Relaxed surfaces of Nb3AsTe3 (P63/m)

Miller indices refer to the conventional cell with roughly a = 10.5 Å, c = 3.6 Å. A slab's termination, or an adsorbate's site, needn't be the most stable one. Unless it was free, the lattice is the bulk crystal's, which may come from another functional.

A (10-10) slab with Te2 beyond the crystal's formula (As2Nb6Te8), relaxed in r2SCAN+rVV10:
16
Lattice="3.563 0 0 0 10.4388 0 0 0 24.7599" pbc="T T F"
Te 0.891 8.903 7.199
Te 2.672 2.002 8.361
Nb 2.672 9.877 9.032
Te 2.672 7.223 10.365
Te 0.891 4.019 10.845
As 0.891 10.433 10.896
Nb 2.672 1.91 11.246
Nb 0.891 6.512 12.393
Nb 2.672 9.147 12.367
Nb 0.891 3.309 13.514
Te 2.672 1.2 13.915
As 2.672 5.225 13.864
Te 0.891 8.435 14.395
Nb 0.891 5.781 15.727
Te 0.891 3.218 16.399
Te 2.672 6.755 17.561

A (10-10) slab with AsNbTe3 beyond the crystal's formula (As8Nb22Te24), relaxed in r2SCAN+rVV10:
54
Lattice="3.563 0 0 0 20.8776 0 0 0 33.8002" pbc="T T F"
Te 0.891 19.183 7.197
Te 2.672 1.885 8.304
Nb 2.672 20.206 9.003
Te 2.672 7.296 10.309
Te 2.672 17.543 10.37
Te 0.891 3.981 10.731
As 0.891 10.475 10.911
Te 0.891 14.315 10.875
As 0.891 20.808 10.854
Nb 2.672 1.867 11.19
Nb 2.672 12.261 11.577
Nb 0.891 6.467 12.321
Nb 2.672 9.127 12.323
Nb 2.672 19.522 12.318
Nb 0.891 16.87 12.404
Nb 0.891 3.251 13.391
Nb 0.891 13.699 13.599
Te 2.672 1.147 13.842
As 2.672 5.17 13.792
As 2.672 15.633 13.951
Te 2.672 11.561 14.177
Te 0.891 8.36 14.325
Te 0.891 18.82 14.355
Nb 0.891 5.77 15.676
Nb 0.891 16.303 15.825
Te 0.891 3.107 16.386
Te 0.891 13.655 16.529
Te 2.672 7.223 17.271
Te 2.672 17.771 17.414
Nb 2.672 4.574 17.975
Nb 2.672 15.108 18.124
Te 2.672 2.057 19.445
Te 2.672 12.517 19.475
Te 0.891 9.316 19.623
As 0.891 5.244 19.849
As 0.891 15.708 20.008
Te 0.891 19.731 19.958
Nb 2.672 7.179 20.201
Nb 2.672 17.626 20.41
Nb 2.672 4.008 21.396
Nb 0.891 1.356 21.482
Nb 0.891 11.751 21.477
Nb 2.672 14.411 21.479
Nb 0.891 8.617 22.223
Nb 0.891 19.011 22.611
As 2.672 0.07 22.946
Te 2.672 6.563 22.925
As 2.672 10.402 22.889
Te 2.672 16.896 23.07
Te 0.891 3.335 23.43
Te 0.891 13.582 23.491
Nb 0.891 0.671 24.797
Te 0.891 18.993 25.496
Te 2.672 1.694 26.603

A (10-10) slab with Nb2Te6 beyond the crystal's formula (As4Nb14Te18), relaxed in r2SCAN+rVV10:
36
Lattice="7.1259 0 0 0 10.4388 0 0 0 28.8214" pbc="T T F"
Te 0.815 1.43 6.505
Nb 0.868 0.813 8.943
Te 0.894 8.59 9.279
Te 4.458 8.875 9.253
Te 2.771 2.054 10.34
Te 6.128 2.078 10.354
Nb 2.682 9.825 11.109
Nb 6.224 9.847 11.095
Te 2.664 7.233 12.39
Te 6.247 7.257 12.384
As 0.891 0.014 12.941
Te 0.886 4.016 12.855
Te 4.455 4.058 12.91
As 4.452 10.428 12.925
Nb 2.704 1.935 13.265
Nb 6.201 1.927 13.294
Nb 0.877 6.52 14.422
Nb 4.466 6.532 14.431
Nb 2.66 9.126 14.39
Nb 6.249 9.139 14.399
Nb 0.925 3.292 15.528
Nb 4.422 3.285 15.557
Te 2.67 1.162 15.911
As 2.674 5.23 15.896
As 6.235 5.205 15.881
Te 6.24 1.203 15.966
Te 0.878 8.401 16.437
Te 4.462 8.425 16.431
Nb 0.902 5.811 17.726
Nb 4.444 5.834 17.712
Te 0.998 3.141 18.467
Te 4.355 3.165 18.481
Te 6.232 7.068 19.542
Te 2.668 6.783 19.569
Nb 6.258 4.406 19.878
Te 6.311 3.79 22.317
